Relaxed structures from a DFT study of the gas-phase reaction HF + SiH3OSiOSiH3 → SiHF(OSiH3)2; second reactant: a molecular model of a twofold Si, surface modeled: silica

They can include metastable forms and fragments. Learned potentials proposed many of the starting structures.

A free molecule (1 F, 7 H, 2 O and 3 Si atoms, singlet), relaxed in ωB97X-D3(BJ):
13
pbc="F F F"
F -0.266 2.063 -1.554
Si -1.095 1.048 -0.643
H -2.501 1.463 -0.649
O -0.936 -0.433 -1.273
Si -0.108 -1.836 -1.049
H 1.197 -1.77 -1.749
H -0.923 -2.947 -1.594
H 0.123 -2.047 0.404
O -0.501 1.108 0.861
Si 0.935 0.889 1.639
H 0.719 -0.03 2.782
H 1.923 0.296 0.699
H 1.433 2.196 2.127
